Relaxed crystal structures

KLiMoO4 (P63), relaxed in PBE:
{"group": "P6_3", "cell": {"a": 5.562, "c": 9.577}, "sites": [["K", "2a", 0, 0, 0], ["Mo", "2b", "1/3", "2/3", 0.2378], ["Li", "2b", "1/3", "2/3", 0.8508], ["O", "2b", "1/3", "2/3", 0.0523], ["O", "6c", 0.3483, 0.3718, 0.2978]]}
